Relaxed point defects in Te6Mo3Hg (R3m)

Each is one defect in a periodic cell, named by the atoms that it adds and removes. Nearby atoms may have rearranged, and its site needn't be the most stable one. Unless it was free, the lattice is the bulk crystal's, which may come from another functional.

One interstitial Te atom (Hg9Mo27Te55, charge -2), relaxed in r2SCAN+rVV10:
91
Lattice="-5.3049 -9.1884 0 5.3049 -9.1884 0 1.7683 1.0209 24.1414" pbc="T T T"
Te -0.024 -0.065 0.049
Te -0.024 -12.322 0.056
Te 3.509 -12.3 0.1
Te -1.795 -9.266 0.067
Te 1.738 -9.253 0.051
Te -3.562 -6.191 0.064
Te -0.026 -6.188 0.054
Te 3.509 -6.195 0.076
Te 1.741 -3.132 0.06
Mo -0.021 -14.351 1.868
Mo -1.796 -11.314 1.861
Mo 1.72 -11.279 1.872
Mo -3.572 -8.229 1.863
Mo -0.024 -8.22 1.86
Mo 3.51 -8.245 1.863
Mo -1.793 -5.176 1.865
Mo 1.729 -5.167 1.87
Mo -0.011 -2.089 1.871
Te 3.509 -12.316 3.648
Te -1.795 -9.266 3.647
Te 1.743 -15.384 3.659
Te -0.03 -12.322 3.668
Te 5.28 -9.25 3.664
Te 1.738 -9.247 3.661
Te -0.029 -6.196 3.665
Te 3.509 -6.199 3.652
Te 1.742 -3.133 3.667
Te -0.019 -14.375 7.121
Te -1.788 -11.314 7.121
Te 1.748 -11.315 7.122
Te -3.555 -8.253 7.122
Te -0.019 -8.255 7.12
Te 3.518 -8.254 7.124
Te -1.788 -5.187 7.129
Te 1.75 -5.19 7.127
Te -0.018 -2.131 7.126
Mo 1.745 -15.403 8.92
Mo -0.02 -12.339 8.919
Mo 3.515 -12.336 8.923
Mo -1.784 -9.276 8.918
Mo 1.748 -9.278 8.918
Mo 5.29 -9.279 8.918
Mo -0.017 -6.221 8.92
Mo 3.525 -6.215 8.92
Mo 1.755 -3.152 8.923
Te -0.02 -14.375 10.719
Te -1.787 -11.311 10.719
Te 1.746 -11.313 10.719
Te -3.556 -8.254 10.716
Te -0.019 -8.256 10.717
Te 3.519 -8.256 10.715
Te -1.787 -5.188 10.716
Te 1.751 -5.192 10.715
Te -0.018 -2.126 10.722
Te 3.52 -12.374 14.132
Te 1.772 -3.187 14.129
Te 1.754 -15.455 14.168
Te -0.004 -12.376 14.18
Te -1.779 -9.294 14.178
Te 1.767 -9.291 14.181
Te 5.3 -9.298 14.179
Te -0.002 -6.251 14.161
Te 3.544 -6.264 14.166
Mo -1.786 -5.215 15.931
Mo 1.78 -5.216 15.931
Mo -0.006 -2.185 15.911
Mo -0.005 -14.431 15.968
Mo -1.79 -11.333 15.95
Mo 1.777 -11.332 15.952
Mo -3.545 -8.282 15.992
Mo -0.008 -8.287 15.978
Mo 3.534 -8.278 15.991
Te -0.004 -12.364 17.738
Te 3.54 -12.373 17.732
Te -0.001 -6.218 17.728
Te 1.756 -3.187 17.728
Te 1.772 -15.422 17.783
Te 5.3 -9.357 17.766
Te -1.77 -9.321 17.781
Te 1.761 -9.319 17.781
Te 3.527 -6.232 17.78
Te 5.357 -7.535 20.711
Hg 0.229 -13.768 20.837
Hg 0.091 -10.529 20.869
Hg 1.705 -6.995 20.895
Hg -1.598 -6.896 20.917
Hg 2.901 -3.683 21.031
Hg 2.818 -12.817 21.112
Hg 3.242 -9.773 21.126
Hg 0.206 -2.871 21.05
Hg 2.276 -0.513 21.159

One interstitial Te atom (Hg9Mo27Te55, charge +1, atomic moments summing to 0.6 μB), relaxed in r2SCAN+rVV10:
91
Lattice="-5.3049 -9.1884 0 5.3049 -9.1884 0 1.7683 1.0209 24.1414" pbc="T T T"
Te -0.047 -18.189 0.183
Te -1.814 -15.124 0.172
Te 1.722 -15.134 0.206
Te -3.584 -12.056 0.18
Te -0.061 -12.076 0.193
Te 3.499 -12.072 0.192
Te -1.816 -9.008 0.188
Te 1.724 -8.997 0.183
Te -0.047 -5.941 0.161
Mo -0.056 -14.103 1.981
Mo -1.818 -11.041 1.98
Mo 1.716 -11.04 1.963
Mo -3.586 -7.987 1.978
Mo -0.049 -7.968 1.969
Mo 3.49 -7.97 1.972
Mo -1.806 -4.917 1.976
Mo 1.715 -4.913 1.96
Mo -0.048 -1.846 1.976
Te 1.724 -15.129 3.768
Te -0.044 -12.062 3.771
Te 3.486 -12.062 3.765
Te -1.811 -9 3.77
Te 1.721 -9.002 3.76
Te 5.254 -8.999 3.772
Te -0.041 -5.937 3.768
Te 3.48 -5.935 3.767
Te 1.718 -2.878 3.767
Te -0.044 -14.079 7.156
Te -1.813 -11.016 7.156
Te 1.724 -11.016 7.158
Te -3.581 -7.953 7.158
Te -0.044 -7.953 7.157
Te 3.492 -7.953 7.156
Te -1.812 -4.891 7.157
Te 1.724 -4.891 7.157
Te -0.045 -1.828 7.156
Mo 1.726 -15.103 8.947
Mo -0.043 -12.041 8.945
Mo 3.494 -12.041 8.946
Mo -1.811 -8.979 8.946
Mo 1.726 -8.978 8.946
Mo 5.262 -8.978 8.946
Mo -0.043 -5.915 8.948
Mo 3.494 -5.915 8.946
Mo 1.726 -2.852 8.945
Te -0.045 -14.077 10.734
Te -1.812 -11.016 10.734
Te 1.723 -11.015 10.734
Te -3.581 -7.953 10.735
Te -0.044 -7.953 10.735
Te 3.492 -7.951 10.735
Te -1.813 -4.889 10.736
Te 1.725 -4.888 10.735
Te -0.044 -1.827 10.734
Te 1.711 -15.086 14.111
Te -0.042 -12.015 14.138
Te 3.494 -12.005 14.125
Te -1.812 -8.972 14.123
Te 1.731 -8.962 14.127
Te 5.255 -8.961 14.126
Te -0.03 -5.895 14.107
Te 3.493 -5.89 14.135
Te 1.727 -2.825 14.139
Mo -0.045 -14.05 15.929
Mo -1.81 -11.001 15.943
Mo 1.722 -10.991 15.937
Mo -3.583 -7.936 15.908
Mo -0.047 -7.931 15.905
Mo 3.493 -7.93 15.931
Mo -1.812 -4.878 15.885
Mo 1.721 -4.862 15.927
Mo -0.043 -1.799 15.937
Te 1.736 -15.085 17.683
Te 3.495 -12.055 17.683
Te -0.035 -12.023 17.739
Te -1.812 -8.949 17.697
Te 1.711 -8.939 17.714
Te 5.27 -8.939 17.722
Te -0.057 -5.894 17.684
Te 3.491 -5.89 17.716
Te 1.72 -2.833 17.736
Hg 3.457 -12.902 21.02
Hg 0.441 -10.277 21.049
Te 3.393 -10.159 20.996
Hg 1.958 -7.093 20.995
Hg 4.625 -6.809 21.033
Hg -0.589 -6.247 21.01
Hg 3.448 -3.721 21.041
Hg 1.012 -1.145 21.036
Hg 1.898 -15.283 21.057
Hg -1.965 -8.826 21.086

One interstitial Te atom (Hg9Mo27Te55, charge -1, atomic moments summing to 0.7 μB), relaxed in r2SCAN+rVV10:
91
Lattice="-5.3049 -9.1884 0 5.3049 -9.1884 0 1.7683 1.0209 24.1414" pbc="T T T"
Te -0.025 -12.323 0.074
Te 3.508 -12.304 0.107
Te -1.795 -9.266 0.073
Te 1.737 -9.26 0.065
Te -3.563 -6.194 0.076
Te -0.028 -6.191 0.065
Te 3.508 -6.193 0.089
Te 1.74 -3.132 0.077
Te -0.022 -0.07 0.064
Mo -0.022 -14.354 1.879
Mo -1.795 -11.306 1.873
Mo 1.723 -11.286 1.884
Mo -3.569 -8.233 1.873
Mo -0.027 -8.226 1.869
Mo 3.511 -8.244 1.87
Mo -1.794 -5.175 1.874
Mo 1.728 -5.168 1.878
Mo -0.015 -2.095 1.883
Te 1.744 -15.387 3.668
Te -0.031 -12.324 3.677
Te 3.509 -12.32 3.663
Te -1.795 -9.262 3.66
Te 1.739 -9.25 3.669
Te 5.279 -9.253 3.673
Te -0.03 -6.198 3.671
Te 3.507 -6.201 3.663
Te 1.744 -3.135 3.674
Te -0.017 -14.378 7.123
Te -1.787 -11.315 7.124
Te 1.751 -11.315 7.124
Te -3.554 -8.252 7.123
Te -0.018 -8.252 7.123
Te 3.519 -8.252 7.124
Te -1.786 -5.188 7.127
Te 1.751 -5.189 7.126
Te -0.018 -2.128 7.126
Mo 1.752 -15.404 8.919
Mo -0.016 -12.34 8.918
Mo 3.52 -12.34 8.922
Mo -1.784 -9.278 8.918
Mo 1.752 -9.278 8.918
Mo 5.289 -9.277 8.919
Mo -0.016 -6.216 8.92
Mo 3.522 -6.215 8.919
Mo 1.753 -3.152 8.922
Te -0.017 -14.377 10.715
Te -1.784 -11.313 10.715
Te 1.749 -11.313 10.716
Te -3.553 -8.253 10.714
Te -0.017 -8.254 10.714
Te 3.52 -8.253 10.714
Te -1.786 -5.19 10.716
Te 1.752 -5.191 10.716
Te -0.017 -2.125 10.718
Te 3.516 -12.377 14.127
Te -0.004 -6.255 14.143
Te 1.775 -3.189 14.127
Te 1.754 -15.454 14.159
Te -0.004 -12.377 14.164
Te -1.777 -9.297 14.17
Te 1.767 -9.297 14.17
Te 5.3 -9.302 14.16
Te 3.543 -6.264 14.159
Mo -1.781 -11.34 15.943
Mo 1.768 -11.34 15.944
Mo -1.776 -5.223 15.92
Mo 1.768 -5.223 15.921
Mo -0.007 -2.18 15.902
Mo -0.003 -14.423 15.959
Mo -3.552 -8.287 15.978
Mo -0.006 -8.279 15.963
Mo 3.541 -8.286 15.977
Te -0.004 -12.369 17.734
Te 3.539 -12.379 17.717
Te -0.002 -6.222 17.727
Te 1.757 -3.191 17.716
Te 1.778 -15.426 17.764
Te 5.3 -9.363 17.751
Te -1.769 -9.317 17.761
Te 1.763 -9.316 17.764
Te 3.525 -6.236 17.761
Te 5.345 -7.516 20.702
Hg 0.239 -13.803 20.924
Hg 1.697 -6.972 20.939
Hg 0.074 -10.617 20.978
Hg -1.567 -6.868 20.961
Hg 2.9 -3.66 21.002
Hg 0.203 -2.786 21.017
Hg 2.83 -12.81 21.08
Hg 3.233 -9.758 21.087
Hg 2.228 -0.469 21.059

Hg in place of one Mo atom (Hg10Mo26Te54, charge +2), relaxed in r2SCAN+rVV10:
90
Lattice="-5.3049 -9.1884 0 5.3049 -9.1884 0 1.7683 1.0209 24.1414" pbc="T T T"
Te -0.005 -18.353 0.063
Te -1.774 -15.29 0.065
Te 1.763 -15.29 0.066
Te -0.006 -12.227 0.068
Te 3.533 -12.226 0.065
Te -1.776 -9.166 0.066
Te 1.765 -9.166 0.065
Te -0.005 -6.102 0.066
Te 1.761 -3.037 0.066
Mo -0.007 -14.265 1.863
Mo -1.776 -11.202 1.864
Mo 1.762 -11.202 1.864
Mo -3.545 -8.139 1.863
Mo -0.007 -8.14 1.862
Mo 3.53 -8.139 1.863
Mo -1.775 -5.076 1.863
Mo 1.761 -5.076 1.864
Mo -0.007 -2.012 1.864
Te 1.763 -15.292 3.653
Te -0.006 -12.23 3.653
Te 3.531 -12.23 3.653
Te -1.774 -9.167 3.653
Te 1.763 -9.167 3.653
Te 5.299 -9.166 3.654
Te -0.006 -6.106 3.653
Te 3.531 -6.104 3.653
Te 1.762 -3.042 3.654
Te 0.002 -14.282 7.089
Te -1.765 -11.22 7.086
Te 1.771 -11.226 7.087
Te -3.535 -8.155 7.084
Te 0.001 -8.161 7.086
Te 3.539 -8.16 7.086
Te -1.767 -5.094 7.09
Te 1.77 -5.098 7.087
Te 0 -2.031 7.086
Mo 1.772 -15.313 8.881
Mo 0.003 -12.246 8.884
Mo 3.541 -12.246 8.884
Mo -1.77 -9.184 8.878
Mo 1.772 -9.193 8.876
Mo 5.313 -9.183 8.878
Mo 0 -6.128 8.879
Mo 3.544 -6.127 8.879
Mo 1.771 -3.056 8.874
Te 0.004 -14.284 10.677
Te -1.771 -11.218 10.675
Te 1.77 -11.221 10.687
Te -3.535 -8.157 10.685
Te 0.001 -8.169 10.672
Te 3.538 -8.169 10.672
Te -1.768 -5.096 10.677
Te 1.771 -5.095 10.657
Te 0.005 -2.029 10.675
Te 0.072 -6.145 14.013
Te 3.477 -6.144 14.014
Te 1.77 -3.171 14.118
Te -0.209 -12.403 14.245
Te 3.767 -12.415 14.233
Te 1.772 -15.251 14.291
Te -1.775 -9.215 14.252
Te 5.317 -9.216 14.26
Te 1.769 -9.007 14.324
Mo -0.248 -14.491 16.031
Mo -1.965 -11.296 16.038
Hg 1.772 -11.255 15.988
Mo -3.529 -8.158 16.035
Mo -0.095 -7.922 16.024
Mo 3.631 -7.927 16.025
Mo -1.513 -5.311 16.029
Mo 1.775 -5.203 16.014
Mo 0.203 -2.112 16.042
Te 1.766 -9.008 17.741
Te 1.774 -15.235 17.755
Te -0.171 -12.36 17.783
Te 3.713 -12.369 17.782
Te -1.76 -9.22 17.8
Te 5.305 -9.22 17.798
Te 1.774 -3.179 17.928
Te 0.078 -6.142 18.028
Te 3.469 -6.145 18.029
Hg 1.78 -1.049 20.891
Hg 1.783 -13.258 20.996
Hg 0.034 -10.283 21.019
Hg 3.523 -10.277 21.008
Hg -1.806 -7.199 20.96
Hg 5.369 -7.192 20.964
Hg 1.767 -7.326 21.113
Hg -0.047 -4.058 21.062
Hg 3.605 -4.045 21.066

Hg in place of one Mo atom (Hg10Mo26Te54, charge -2, atomic moments summing to 1.6 μB), relaxed in r2SCAN+rVV10:
90
Lattice="-5.3049 -9.1884 0 5.3049 -9.1884 0 1.7683 1.0209 24.1414" pbc="T T T"
Te -1.806 -9.15 0.037
Te 1.752 -15.219 0.116
Te 1.741 -9.168 0.129
Te 5.28 -9.163 0.058
Mo -0.181 -14.287 1.84
Mo -1.96 -11.207 1.83
Mo -3.556 -8.15 1.831
Mo -0.086 -8.025 1.817
Mo 3.556 -7.998 1.817
Mo -1.627 -5.088 1.842
Mo 1.771 -5.092 1.834
Mo 0.163 -2.061 1.829
Hg 1.772 -11.873 1.898
Te 1.742 -9.233 3.449
Te 1.752 -15.229 3.562
Te 5.271 -9.162 3.595
Te -1.798 -9.146 3.617
Te 0.03 -6.12 3.691
Te 3.484 -6.114 3.71
Te 1.764 -3.079 3.713
Te -0.296 -12.266 3.76
Te -1.491 -3.095 3.781
Te 0.003 -14.293 7.105
Te -1.773 -11.218 7.116
Te 1.77 -11.228 7.103
Te -3.536 -8.162 7.101
Te 0.006 -8.171 7.107
Te 3.535 -8.171 7.107
Te -1.767 -5.108 7.106
Te 1.77 -5.1 7.116
Te 0.009 -2.03 7.115
Mo 1.771 -15.317 8.913
Mo 0 -12.254 8.906
Mo 3.544 -12.255 8.905
Mo -1.768 -9.185 8.916
Mo 1.772 -9.195 8.914
Mo 5.31 -9.185 8.916
Mo 0.002 -6.131 8.91
Mo 3.542 -6.129 8.909
Mo 1.772 -3.061 8.918
Te 0.001 -14.288 10.703
Te -1.763 -11.225 10.708
Te 1.772 -11.234 10.703
Te -3.534 -8.161 10.71
Te 0.005 -8.165 10.708
Te 3.537 -8.164 10.708
Te -1.765 -5.101 10.703
Te 1.771 -5.104 10.705
Te 0 -2.037 10.707
Te 1.781 -15.327 14.228
Te 0.013 -12.265 14.227
Te 3.55 -12.269 14.227
Te -1.755 -9.204 14.227
Te 1.781 -9.204 14.224
Te 5.32 -9.205 14.224
Te 0.014 -6.139 14.229
Te 3.55 -6.139 14.225
Te 1.782 -3.077 14.226
Mo 0.01 -14.304 16.026
Mo -1.756 -11.239 16.026
Mo 1.783 -11.24 16.024
Mo -3.525 -8.179 16.024
Mo 0.012 -8.178 16.024
Mo 3.549 -8.18 16.019
Mo -1.756 -5.117 16.028
Mo 1.783 -5.115 16.026
Mo 0.01 -2.053 16.023
Te 1.779 -15.333 17.827
Te 0.017 -12.265 17.822
Te 3.551 -12.269 17.825
Te -1.754 -9.201 17.825
Te 1.785 -9.204 17.823
Te 5.317 -9.207 17.823
Te 0.017 -6.144 17.826
Te 3.551 -6.148 17.822
Te 1.781 -3.077 17.822
Hg 1.724 -13.333 21.025
Hg 3.519 -10.349 21.042
Hg 0.015 -10.196 20.982
Hg -1.756 -7.011 21.035
Hg 0.043 -4.117 21.022
Hg 3.545 -4.097 20.95
Hg 1.773 -1.005 20.982
Hg 5.237 -7.285 21.061
Hg 1.825 -7.209 21.053
Te 1.523 -11.216 24.072
Te 1.788 -5.07 24.114
Te 5.261 -5.064 24.091
Te 3.534 -2.058 24.093
Te 0.228 -2.046 24.052

Hg in place of one Mo atom (Hg10Mo26Te54, charge -4), relaxed in r2SCAN+rVV10:
90
Lattice="-5.3049 -9.1884 0 5.3049 -9.1884 0 1.7683 1.0209 24.1414" pbc="T T T"
Te 0.005 -18.344 0.048
Te -1.802 -9.155 0.047
Te 1.76 -15.2 0.131
Mo -1.967 -11.213 1.848
Mo -3.549 -8.125 1.839
Mo -0.051 -8.036 1.779
Mo 3.558 -8.039 1.782
Mo 1.755 -5.076 1.84
Mo 0.17 -2.034 1.84
Mo -0.153 -14.277 1.881
Mo -1.634 -5.086 1.882
Hg 1.753 -11.904 1.993
Te 1.754 -9.317 3.388
Te 1.759 -15.234 3.609
Te -1.767 -9.143 3.6
Te 5.276 -9.149 3.594
Te 0.044 -6.163 3.68
Te 3.472 -6.162 3.68
Te 1.755 -3.076 3.729
Te -0.34 -12.298 3.834
Te -1.453 -3.109 3.829
Te 0.004 -14.297 7.088
Te -1.778 -11.224 7.105
Te 1.77 -11.238 7.092
Te -3.535 -8.176 7.095
Te 0.012 -8.178 7.09
Te 3.531 -8.175 7.088
Te -1.768 -5.109 7.089
Te 1.771 -5.112 7.11
Te 0.013 -2.036 7.104
Mo 1.771 -15.316 8.901
Mo -0.005 -12.264 8.896
Mo 3.548 -12.263 8.897
Mo -1.753 -9.193 8.908
Mo 1.774 -9.196 8.902
Mo 5.295 -9.192 8.908
Mo -0.014 -6.14 8.899
Mo 3.559 -6.139 8.9
Mo 1.771 -3.067 8.91
Te 0.008 -14.292 10.701
Te -1.765 -11.234 10.701
Te 1.77 -11.242 10.696
Te -3.535 -8.17 10.693
Te 0.011 -8.17 10.704
Te 3.533 -8.17 10.705
Te -1.771 -5.105 10.699
Te 1.771 -5.119 10.691
Te 0.001 -2.045 10.703
Te 1.775 -15.318 14.22
Te 0.02 -12.26 14.222
Te 3.539 -12.275 14.194
Te -1.761 -9.195 14.22
Te 1.774 -9.195 14.227
Te 5.318 -9.197 14.228
Te 0.013 -6.128 14.222
Te 3.545 -6.134 14.213
Te 1.773 -3.06 14.236
Mo 0.004 -14.302 16.021
Mo 1.807 -11.253 16.019
Mo -1.738 -11.218 16.023
Mo -3.519 -8.164 16.025
Mo -0.004 -8.164 16.024
Mo 3.547 -8.168 16.02
Mo -1.761 -5.1 16.023
Mo 1.784 -5.116 16.02
Mo -0.044 -2.059 16.018
Te 1.774 -15.319 17.829
Te 0.024 -12.26 17.819
Te -1.759 -9.194 17.83
Te 1.778 -9.198 17.818
Te 5.315 -9.202 17.819
Te 0.017 -6.13 17.826
Te 3.546 -6.139 17.823
Te 1.77 -3.059 17.803
Te 3.54 -12.274 17.85
Hg 0.028 -10.2 21.001
Hg -1.746 -7.071 21.044
Hg 0.035 -4.115 21.045
Hg 3.545 -4.094 20.973
Hg 1.754 -1.013 21.01
Hg 1.724 -13.35 21.054
Hg 3.525 -10.338 21.053
Hg 5.191 -7.276 21.062
Hg 1.868 -7.207 21.057
Te -0.02 -14.231 24.125
Te 1.553 -11.196 24.126
Te 3.518 -8.02 24.058
Te 1.764 -5.041 24.122
Te 0.189 -2.008 24.128
Te 3.529 -2.049 24.106

Hg in place of one Mo atom (Hg10Mo26Te54, charge +1, atomic moments summing to 0.7 μB), relaxed in r2SCAN+rVV10:
90
Lattice="-5.3049 -9.1884 0 5.3049 -9.1884 0 1.7683 1.0209 24.1414" pbc="T T T"
Te -0.006 -18.351 0.044
Te -1.774 -15.289 0.044
Te 1.762 -15.289 0.045
Te -3.544 -12.223 0.047
Te -0.006 -12.225 0.048
Te 3.533 -12.223 0.046
Te -1.778 -9.166 0.049
Te 1.765 -9.165 0.047
Te -0.006 -6.101 0.045
Mo -0.007 -14.263 1.84
Mo -1.776 -11.202 1.843
Mo 1.761 -11.201 1.842
Mo -3.545 -8.137 1.84
Mo -0.007 -8.138 1.839
Mo 3.53 -8.137 1.84
Mo -1.775 -5.074 1.839
Mo 1.76 -5.075 1.839
Mo -0.007 -2.01 1.842
Te 1.763 -15.289 3.634
Te -0.005 -12.228 3.636
Te 3.531 -12.228 3.635
Te -1.774 -9.164 3.635
Te 1.763 -9.164 3.635
Te 5.299 -9.162 3.636
Te -0.006 -6.102 3.634
Te 3.53 -6.101 3.634
Te 1.762 -3.04 3.636
Te 0.003 -14.285 7.108
Te -1.764 -11.222 7.105
Te 1.771 -11.228 7.107
Te -3.535 -8.158 7.104
Te 0.002 -8.163 7.105
Te 3.54 -8.163 7.105
Te -1.766 -5.097 7.108
Te 1.771 -5.101 7.106
Te 0 -2.034 7.105
Mo 1.772 -15.315 8.904
Mo 0.004 -12.248 8.907
Mo 3.541 -12.249 8.907
Mo -1.769 -9.185 8.902
Mo 1.772 -9.194 8.901
Mo 5.313 -9.186 8.903
Mo 0.001 -6.129 8.902
Mo 3.544 -6.128 8.903
Mo 1.771 -3.057 8.897
Te 0.005 -14.287 10.698
Te -1.77 -11.22 10.696
Te 1.771 -11.223 10.707
Te -3.534 -8.159 10.705
Te 0.002 -8.17 10.693
Te 3.54 -8.17 10.694
Te -1.768 -5.1 10.698
Te 1.771 -5.095 10.676
Te 0.006 -2.032 10.697
Te 0.075 -6.14 14.014
Te 3.473 -6.141 14.012
Te 1.772 -3.169 14.125
Te -0.195 -12.393 14.249
Te 3.743 -12.402 14.242
Te 1.772 -15.23 14.296
Te -1.771 -9.212 14.252
Te 5.315 -9.214 14.257
Te 1.769 -9.001 14.309
Mo -0.255 -14.495 16.028
Mo -1.952 -11.294 16.027
Hg 1.771 -11.235 16.001
Mo -3.529 -8.146 16.024
Mo -0.088 -7.921 16.02
Mo 3.627 -7.926 16.022
Mo -1.504 -5.312 16.027
Mo 1.776 -5.207 16.018
Mo 0.188 -2.111 16.027
Te 1.769 -9.014 17.739
Te 1.774 -15.233 17.75
Te -0.177 -12.377 17.788
Te 3.722 -12.385 17.792
Te -1.765 -9.214 17.788
Te 5.313 -9.216 17.785
Te 1.772 -3.172 17.909
Te 0.082 -6.147 18.03
Te 3.467 -6.149 18.033
Hg 1.779 -1.051 20.89
Hg 1.783 -13.265 20.992
Hg 0.031 -10.293 21.011
Hg 3.525 -10.285 21.001
Hg -1.804 -7.21 20.981
Hg 5.367 -7.204 20.982
Hg 1.765 -7.351 21.107
Hg -0.029 -4.052 21.067
Hg 3.584 -4.037 21.067

Hg in place of one Mo atom (Hg10Mo26Te54, charge -1, atomic moments summing to 0.7 μB), loosely relaxed in r2SCAN+rVV10:
90
Lattice="-5.3049 -9.1884 0 5.3049 -9.1884 0 1.7683 1.0209 24.1414" pbc="T T T"
Te -1.799 -9.16 0.027
Te 5.282 -9.17 0.032
Te 1.741 -9.064 0.008
Te 1.756 -15.24 0.133
Mo -2.036 -11.2 1.829
Mo -3.561 -8.195 1.835
Mo -0.076 -8.032 1.79
Mo 3.562 -8.015 1.79
Mo 1.767 -5.061 1.835
Mo 0.24 -2.026 1.83
Mo -0.171 -14.297 1.862
Mo -1.631 -5.1 1.869
Hg 1.768 -11.954 1.966
Te 1.747 -9.317 3.349
Te 1.754 -15.27 3.58
Te -1.773 -9.152 3.621
Te 5.255 -9.162 3.614
Te 0.043 -6.146 3.682
Te 3.473 -6.138 3.698
Te -0.351 -12.286 3.776
Te -1.433 -3.112 3.801
Te 1.762 -3.084 3.767
Te 0.003 -14.291 7.115
Te -1.772 -11.212 7.134
Te 1.771 -11.225 7.108
Te -3.535 -8.158 7.112
Te 0.007 -8.168 7.12
Te 3.534 -8.167 7.121
Te -1.766 -5.105 7.115
Te 1.77 -5.095 7.13
Te 0.009 -2.023 7.134
Mo 1.771 -15.315 8.919
Mo 0.005 -12.251 8.913
Mo 3.54 -12.251 8.912
Mo -1.768 -9.178 8.925
Mo 1.772 -9.196 8.922
Mo 5.312 -9.178 8.926
Mo 0.005 -6.127 8.918
Mo 3.54 -6.125 8.918
Mo 1.772 -3.059 8.929
Te 0.002 -14.286 10.711
Te -1.761 -11.222 10.715
Te 1.772 -11.232 10.712
Te -3.533 -8.156 10.722
Te 0.006 -8.162 10.716
Te 3.536 -8.161 10.716
Te -1.765 -5.098 10.709
Te 1.771 -5.101 10.716
Te -0.002 -2.034 10.715
Te 1.78 -15.325 14.225
Te 0.012 -12.262 14.225
Te 3.549 -12.265 14.225
Te -1.756 -9.199 14.224
Te 1.78 -9.201 14.222
Te 5.318 -9.201 14.222
Te 0.012 -6.136 14.226
Te 3.549 -6.136 14.222
Te 1.78 -3.074 14.225
Mo 0.01 -14.3 16.022
Mo -1.758 -11.236 16.023
Mo 1.782 -11.237 16.022
Mo -3.527 -8.175 16.021
Mo 0.011 -8.175 16.022
Mo 3.548 -8.175 16.016
Mo -1.758 -5.113 16.026
Mo 1.78 -5.112 16.022
Mo 0.008 -2.05 16.022
Te 1.778 -15.329 17.821
Te 0.015 -12.264 17.815
Te 3.55 -12.266 17.822
Te -1.756 -9.198 17.819
Te 1.785 -9.2 17.817
Te 5.315 -9.201 17.816
Te 0.016 -6.141 17.821
Te 3.549 -6.143 17.815
Te 1.779 -3.076 17.816
Hg 3.539 -4.113 20.929
Hg 1.735 -13.329 21.022
Hg 3.526 -10.325 21.035
Hg 0.029 -10.196 20.957
Hg 5.224 -7.272 21.037
Hg 1.838 -7.207 21.036
Hg -1.761 -7.057 20.991
Hg 0.026 -4.134 21.023
Hg 1.752 -1.006 20.958
Te 3.532 -2.053 24.048
Te -0.031 -14.226 24.094
Te 1.53 -11.2 24.117
Te 1.775 -5.038 24.115
Te 0.224 -2.024 24.111

Hg in place of one Mo atom (Hg10Mo26Te54, charge -3, atomic moments summing to 0.9 μB), relaxed in r2SCAN+rVV10:
90
Lattice="-5.3049 -9.1884 0 5.3049 -9.1884 0 1.7683 1.0209 24.1414" pbc="T T T"
Te -0.007 -18.347 0.049
Te -1.796 -9.156 0.047
Te 1.757 -15.21 0.134
Mo -1.961 -11.225 1.845
Mo -3.553 -8.141 1.838
Mo -0.045 -8.03 1.777
Mo 3.546 -8.026 1.779
Mo 1.758 -5.07 1.84
Mo 0.168 -2.045 1.843
Mo -0.158 -14.277 1.879
Mo -1.635 -5.086 1.882
Hg 1.756 -11.912 1.99
Te 1.751 -9.315 3.383
Te 1.756 -15.245 3.602
Te -1.762 -9.144 3.596
Te 5.263 -9.149 3.592
Te 0.043 -6.157 3.678
Te 3.471 -6.155 3.682
Te 1.759 -3.07 3.737
Te -0.332 -12.296 3.833
Te -1.457 -3.11 3.83
Te 0 -14.3 7.092
Te -1.776 -11.219 7.104
Te 1.77 -11.236 7.091
Te -3.534 -8.17 7.092
Te 0.008 -8.179 7.094
Te 3.534 -8.178 7.094
Te -1.765 -5.113 7.094
Te 1.77 -5.107 7.108
Te 0.011 -2.031 7.105
Mo 1.77 -15.319 8.903
Mo -0.004 -12.262 8.895
Mo 3.547 -12.261 8.895
Mo -1.763 -9.189 8.909
Mo 1.771 -9.2 8.903
Mo 5.308 -9.189 8.909
Mo -0.001 -6.14 8.901
Mo 3.546 -6.138 8.901
Mo 1.772 -3.064 8.908
Te 0.002 -14.294 10.695
Te -1.764 -11.23 10.7
Te 1.77 -11.242 10.691
Te -3.534 -8.165 10.701
Te 0.007 -8.172 10.703
Te 3.535 -8.173 10.701
Te -1.766 -5.106 10.693
Te 1.771 -5.111 10.693
Te 0 -2.043 10.699
Te 1.775 -15.322 14.232
Te 0.011 -12.258 14.226
Te 3.546 -12.264 14.218
Te -1.759 -9.198 14.223
Te 1.776 -9.195 14.229
Te 5.317 -9.197 14.225
Te 0.013 -6.133 14.23
Te 3.547 -6.137 14.219
Te 1.778 -3.07 14.227
Mo -0.002 -14.299 16.025
Mo -1.758 -11.227 16.025
Mo 1.789 -11.241 16.021
Mo -3.522 -8.178 16.027
Mo -0.002 -8.171 16.028
Mo 3.55 -8.168 16.024
Mo -1.757 -5.105 16.026
Mo 1.787 -5.114 16.024
Mo -0.004 -2.05 16.02
Te 1.774 -15.324 17.826
Te 0.016 -12.257 17.82
Te 3.547 -12.264 17.833
Te -1.758 -9.198 17.834
Te 1.78 -9.201 17.823
Te 5.316 -9.203 17.827
Te 0.016 -6.134 17.829
Te 3.548 -6.14 17.829
Te 1.775 -3.069 17.818
Hg 1.723 -13.347 21.039
Hg 0.031 -10.207 20.995
Hg -1.745 -7.058 21.031
Hg 0.034 -4.11 21.041
Hg 3.544 -4.1 20.969
Hg 1.751 -1.02 21.001
Hg 3.522 -10.338 21.057
Hg 5.197 -7.277 21.055
Hg 1.86 -7.206 21.052
Te -0.021 -14.22 24.12
Te 1.563 -11.194 24.121
Te 3.519 -8.015 24.057
Te 1.765 -5.032 24.125
Te 0.186 -2.01 24.121
Te 3.529 -2.044 24.099
